Relaxed surfaces of HfRhSn (P-62m)

Miller indices refer to the conventional cell with roughly a = 7.3 Å, c = 3.6 Å. A slab's termination, or an adsorbate's site, needn't be the most stable one. Unless it was free, the lattice is the bulk crystal's, which may come from another functional.

A (11-21) slab (15 Hf, 15 Rh and 15 Sn atoms), relaxed in r2SCAN with the first 13 atoms held:
45
Lattice="8.1786 0 0 -1.7173 7.9962 0 0 0 26.5629" pbc="T T F"
Rh 5.671 0.27 11.354
Rh -0.927 5.601 11.354
Rh 3.163 3.914 12.639
Sn 1.485 1.838 12.735
Sn 5.726 4.367 13.233
Sn 3.067 6.516 13.233
Hf 6.049 7.486 13.176
Hf 4.468 1.525 13.656
Hf 0.553 4.688 13.656
Rh 7.252 2.227 13.924
Rh 0.655 7.558 13.924
Rh 4.744 5.871 15.209
Sn 3.067 3.795 15.305
Sn 4.871 6.028 7.504
Rh 0.064 0.08 7.79
Sn 2.781 0.535 7.83
Sn -0.061 2.832 7.83
Hf 3.011 3.726 8.198
Hf 5.709 0.853 8.608
Hf -0.364 5.761 8.608
Rh 5.745 3.796 8.986
Rh 2.505 6.414 8.986
Rh 1.535 1.9 9.992
Sn 6.371 7.884 10.288
Hf 4.451 5.509 10.608
Sn 4.096 2.386 10.655
Sn 1.472 4.505 10.655
Hf 7.157 2.729 11.056
Hf 1.165 7.571 11.056
Sn 6.352 0.449 15.755
Hf 1.121 1.388 15.838
Sn -0.895 6.305 15.755
Hf 6.016 3.421 16.311
Hf 2.082 6.6 16.311
Rh 3.831 1.379 16.384
Rh 0.544 4.035 16.384
Rh 6.347 7.855 17.743
Hf 2.814 3.483 18.12
Sn 4.718 5.839 18.401
Hf 5.321 0.729 18.483
Hf -0.404 5.356 18.483
Sn 2.342 0.435 18.693
Sn -0.067 2.381 18.693
Rh 5.596 3.36 18.79
Rh 2.11 6.177 18.79

A (10-11) slab (12 Hf, 12 Rh and 12 Sn atoms), relaxed in r2SCAN with the first 14 atoms held:
36
Lattice="7.3455 0 0 3.6727 7.3075 0 0 0 27.1955" pbc="T T F"
Sn 10.031 6.704 11.472
Rh 7.345 6.347 11.674
Hf 4.44 1.77 12.196
Rh 7.345 1.77 12.196
Rh 3.673 4.501 12.718
Sn 6.358 4.143 12.92
Hf 5.126 6.887 13.434
Sn 1.974 2.655 13.761
Hf 8.798 5.73 14.088
Sn 6.358 1.166 14.603
Rh 3.673 0.809 14.805
Hf 4.44 3.54 15.327
Rh 7.345 3.54 15.327
Rh 3.673 6.27 15.848
Sn 5.757 6.673 7.574
Hf 1.584 2.335 8.198
Sn 2.782 4.991 8.186
Rh 7.452 4.752 8.794
Rh 7.291 0.007 9.076
Hf 8.162 7.279 9.224
Sn 6.237 2.431 9.465
Rh 3.594 2.838 9.831
Hf 5.098 5.126 10.226
Sn 1.952 0.843 10.667
Hf 8.75 3.987 10.971
Sn 6.404 5.899 16.043
Hf 1.44 1.302 16.521
Sn 9.31 4.495 16.869
Hf 5.094 0.206 17.291
Rh 3.548 2.515 17.764
Sn 6.176 2.947 18.024
Hf 4.51 5.415 18.261
Rh 7.379 5.332 18.473
Rh 7.509 0.682 18.629
Hf 8.815 2.956 19.274
Sn 2.799 0.288 19.398

A (30-32) slab (24 Hf, 24 Rh and 24 Sn atoms), relaxed in r2SCAN with the first 32 atoms held:
72
Lattice="7.3455 0 0 0 16.6812 0 0 0 25.1313" pbc="T T F"
Rh 0 4.397 10.509
Hf 0.767 7.178 10.509
Rh 3.673 7.178 10.509
Rh 0 9.958 10.509
Sn 1.974 15.518 10.509
Sn 2.686 9.645 10.774
Hf 1.453 12.436 10.765
Hf 5.126 11.423 11.624
Sn 6.358 14.214 11.614
Rh 0 0 11.88
Hf 4.44 0 11.88
Rh 3.673 2.78 11.88
Sn 5.647 8.341 11.88
Rh 3.673 13.901 11.88
Sn 6.358 2.467 12.146
Hf 5.126 5.258 12.136
Hf 1.453 4.245 12.995
Sn 2.686 7.037 12.986
Sn 1.974 1.163 13.251
Rh 0 6.723 13.251
Hf 0.767 9.504 13.251
Rh 3.673 9.504 13.251
Rh 0 12.284 13.251
Sn 2.686 11.97 13.517
Hf 1.453 14.762 13.507
Hf 5.126 13.749 14.367
Sn 6.358 16.54 14.357
Rh 0 2.326 14.623
Hf 4.44 2.326 14.623
Rh 3.673 5.106 14.623
Sn 5.647 10.667 14.623
Rh 3.673 16.227 14.623
Sn 2.785 2.463 7.337
Sn 2.794 7.571 7.681
Sn 2.06 13.369 7.67
Hf 1.608 16.435 7.82
Rh 3.508 4.881 7.937
Hf 0.89 4.954 8.019
Rh 0.177 2.31 8.12
Rh 0.111 7.873 8.198
Hf 1.462 10.276 8.259
Sn 6.316 11.927 8.586
Sn 5.636 6.072 8.926
Sn 6.23 0.122 9.042
Hf 5.175 9.197 8.977
Rh 7.314 14.335 9.158
Rh 3.593 0.611 9.314
Rh 3.628 11.729 9.324
Hf 4.459 14.348 9.287
Hf 5.12 2.993 9.375
Hf 1.409 1.953 10.279
Sn 2.71 4.744 10.361
Sn 6.382 4.76 14.771
Hf 5.081 7.551 14.853
Hf 1.447 6.511 15.756
Rh 7.266 8.892 15.818
Hf 0.786 11.837 15.845
Rh 7.301 14.456 15.807
Rh 3.641 11.85 15.973
Sn 2.558 9.381 16.089
Hf 1.502 0.307 16.155
Sn 1.963 3.432 16.206
Sn 2.643 14.257 16.545
Rh 3.784 1.63 16.933
Hf 5.135 15.908 16.872
Rh 3.85 7.194 17.011
Hf 4.563 4.55 17.113
Rh 7.18 4.623 17.194
Hf 5.281 9.75 17.311
Sn 6.467 1.933 17.45
Sn 5.733 12.816 17.461
Sn 6.457 7.04 17.795

A (20-21) slab (15 Hf, 15 Rh and 15 Sn atoms), relaxed in r2SCAN with the first 15 atoms held:
45
Lattice="7.3455 0 0 3.6727 9.602 0 0 0 26.2189" pbc="T T F"
Sn 1.974 1.347 11.571
Hf 5.126 7.935 12.265
Rh 3.673 5.445 12.365
Sn 6.358 5.173 12.673
Hf 4.44 2.694 12.763
Rh 7.345 2.694 12.763
Sn 6.358 0.214 12.852
Rh 7.345 9.544 13.16
Hf 8.798 7.055 13.26
Sn 1.974 4.041 13.954
Hf 1.453 1.027 14.648
Rh 3.673 8.139 14.748
Hf 4.44 5.388 15.145
Rh 7.345 5.388 15.145
Sn 6.358 7.867 15.056
Sn 10.108 9.39 7.537
Sn 2.653 4.316 7.691
Hf 5.182 2.587 7.82
Rh 3.766 0.326 8.004
Rh 3.519 6.762 8.105
Hf 8.182 6.878 8.222
Hf 1.441 1.709 8.579
Rh 7.34 4.254 8.61
Sn 5.612 8.214 8.905
Hf 5.033 5.24 9.792
Rh 3.66 2.77 9.945
Rh 3.693 9.547 10.325
Sn 6.371 2.439 10.38
Hf 8.108 9.575 10.382
Sn 10.051 7.14 10.529
Rh 7.351 6.855 10.723
Hf 8.83 4.363 10.812
Sn 6.387 2.921 15.168
Rh 3.666 2.583 15.537
Hf 5.035 0.139 15.68
Sn 9.227 6.731 16.515
Rh 7.288 1.06 16.942
Hf 1.488 3.642 16.934
Hf 4.405 8.022 17.352
Rh 3.76 5.126 17.526
Rh 7.169 8.141 17.49
Hf 5.151 2.797 17.732
Sn 2.639 1.035 17.76
Sn 6.434 5.545 17.98
Sn 9.216 9.431 18.748

A (11-21) slab (9 Hf, 9 Rh and 9 Sn atoms), relaxed in r2SCAN with the first 13 atoms held:
27
Lattice="8.1786 0 0 -1.7173 7.9962 0 0 0 21.4238" pbc="T T F"
Rh 7.107 2.202 6.614
Sn 5.699 4.521 6.618
Sn 3.224 6.522 6.618
Rh 0.661 7.411 6.614
Hf 4.546 1.518 6.763
Hf 0.53 4.763 6.763
Sn 1.557 1.926 7.099
Hf 6.11 7.562 7.156
Rh 3.228 3.995 7.508
Rh 5.671 0.27 8.82
Rh -0.927 5.601 8.82
Hf 7.15 2.731 9.088
Hf 1.169 7.564 9.088
Hf 4.459 5.518 9.441
Sn 4.096 2.425 9.52
Sn 1.511 4.514 9.52
Sn 6.387 7.905 9.993
Rh 1.553 1.921 10.075
Rh 5.733 3.808 11.187
Rh 2.519 6.405 11.187
Hf 5.69 0.873 11.585
Hf -0.342 5.746 11.585
Hf 3.015 3.731 11.948
Sn 2.767 0.541 12.311
Sn -0.052 2.819 12.311
Rh 0.065 0.081 12.484
Sn 4.877 6.036 12.621

A (11-21) slab with H added as an adsorbate (1 H, 9 Hf, 9 Rh and 9 Sn atoms), relaxed in r2SCAN with the first 14 atoms held:
28
Lattice="8.1786 0 0 -1.7173 7.9962 0 0 0 21.4238" pbc="T T F"
Sn 4.855 6.009 6.242
Rh 0.046 0.056 6.419
Sn 2.75 0.526 6.601
Sn -0.063 2.799 6.601
Hf 2.983 3.692 6.976
Hf 5.68 0.842 7.324
Hf -0.369 5.73 7.324
Rh 5.722 3.789 7.702
Rh 2.503 6.39 7.702
Rh 1.581 1.957 8.82
Sn 6.365 7.878 8.916
Sn 4.145 2.41 9.414
Sn 1.485 4.559 9.414
Hf 4.468 5.529 9.356
Hf 7.187 2.683 9.787
Rh -1.006 5.488 9.929
Hf 1.166 7.573 9.909
Rh 5.683 0.264 10.058
Rh 3.177 4 11.397
Hf 6.272 7.507 11.78
Sn 1.56 1.977 11.888
Hf 4.57 1.481 12.143
Hf 0.427 4.889 12.125
Sn 5.66 4.455 12.204
Rh 7.129 2.185 12.264
Sn 3.309 6.524 12.278
Rh 0.812 7.547 12.467
H -0.501 6.534 13.167

A (11-21) slab with H added as an adsorbate (1 H, 9 Hf, 9 Rh and 9 Sn atoms), relaxed in r2SCAN with the first 13 atoms held:
28
Lattice="8.1786 0 0 -1.7173 7.9962 0 0 0 21.4238" pbc="T T F"
Rh 7.107 2.202 6.614
Sn 5.699 4.521 6.618
Sn 3.224 6.522 6.618
Rh 0.661 7.411 6.614
Hf 4.546 1.518 6.763
Hf 0.53 4.763 6.763
Sn 1.557 1.926 7.099
Hf 6.11 7.562 7.156
Rh 3.228 3.995 7.508
Rh 5.671 0.27 8.82
Rh -0.927 5.601 8.82
Hf 7.15 2.731 9.088
Hf 1.169 7.564 9.088
Hf 4.454 5.532 9.426
Sn 4.096 2.433 9.496
Sn 1.515 4.515 9.523
Sn 6.369 7.899 10.036
Rh 1.553 1.914 10.064
Rh 5.749 3.794 11.172
Rh 2.511 6.411 11.198
Hf 5.607 0.878 11.59
Hf -0.331 5.756 11.587
Hf 3.072 3.715 11.937
Sn 0.035 2.879 12.248
Sn 2.692 0.509 12.336
Rh 8.128 0.206 12.567
Sn 4.907 6.008 12.576
H 6.787 0.809 13.342

A (11-21) slab with H added as an adsorbate (1 H, 9 Hf, 9 Rh and 9 Sn atoms), relaxed in r2SCAN with the first 13 atoms held:
28
Lattice="8.1786 0 0 -1.7173 7.9962 0 0 0 21.4238" pbc="T T F"
Rh 7.107 2.202 6.614
Sn 5.699 4.521 6.618
Sn 3.224 6.522 6.618
Rh 0.661 7.411 6.614
Hf 4.546 1.518 6.763
Hf 0.53 4.763 6.763
Sn 1.557 1.926 7.099
Hf 6.11 7.562 7.156
Rh 3.228 3.995 7.508
Rh 5.671 0.27 8.82
Rh -0.927 5.601 8.82
Hf 7.15 2.731 9.088
Hf 1.169 7.564 9.088
Hf 4.457 5.518 9.405
Sn 4.084 2.417 9.534
Sn 1.505 4.501 9.537
Sn 6.374 7.887 9.969
Rh 1.538 1.903 10.163
Rh 5.75 3.842 11.182
Rh 2.549 6.429 11.183
Hf 5.748 0.941 11.608
Hf -0.291 5.822 11.607
Hf 3.072 3.794 11.964
Sn 2.834 0.591 12.324
Sn -0.011 2.906 12.316
Rh 0.144 0.207 12.519
Sn 4.939 6.113 12.559
H 0.23 0.416 14.094

A (11-21) slab (9 Hf, 9 Rh and 9 Sn atoms), relaxed in r2SCAN with the first 14 atoms held:
27
Lattice="8.1786 0 0 -1.7173 7.9962 0 0 0 21.4238" pbc="T T F"
Sn 4.855 6.009 6.242
Rh 0.046 0.056 6.419
Sn 2.75 0.526 6.601
Sn -0.063 2.799 6.601
Hf 2.983 3.692 6.976
Hf 5.68 0.842 7.324
Hf -0.369 5.73 7.324
Rh 5.722 3.789 7.702
Rh 2.503 6.39 7.702
Rh 1.581 1.957 8.82
Sn 6.365 7.878 8.916
Sn 4.145 2.41 9.414
Sn 1.485 4.559 9.414
Hf 4.468 5.529 9.356
Hf 7.162 2.724 9.798
Hf 1.159 7.573 9.816
Rh -0.956 5.57 10.025
Rh 5.665 0.254 10.065
Rh 3.218 3.979 11.408
Hf 6.129 7.539 11.755
Sn 1.526 1.947 11.861
Hf 4.52 1.487 12.148
Hf 0.494 4.801 12.132
Rh 7.069 2.157 12.267
Sn 5.7 4.499 12.284
Sn 3.228 6.5 12.282
Rh 0.695 7.453 12.31
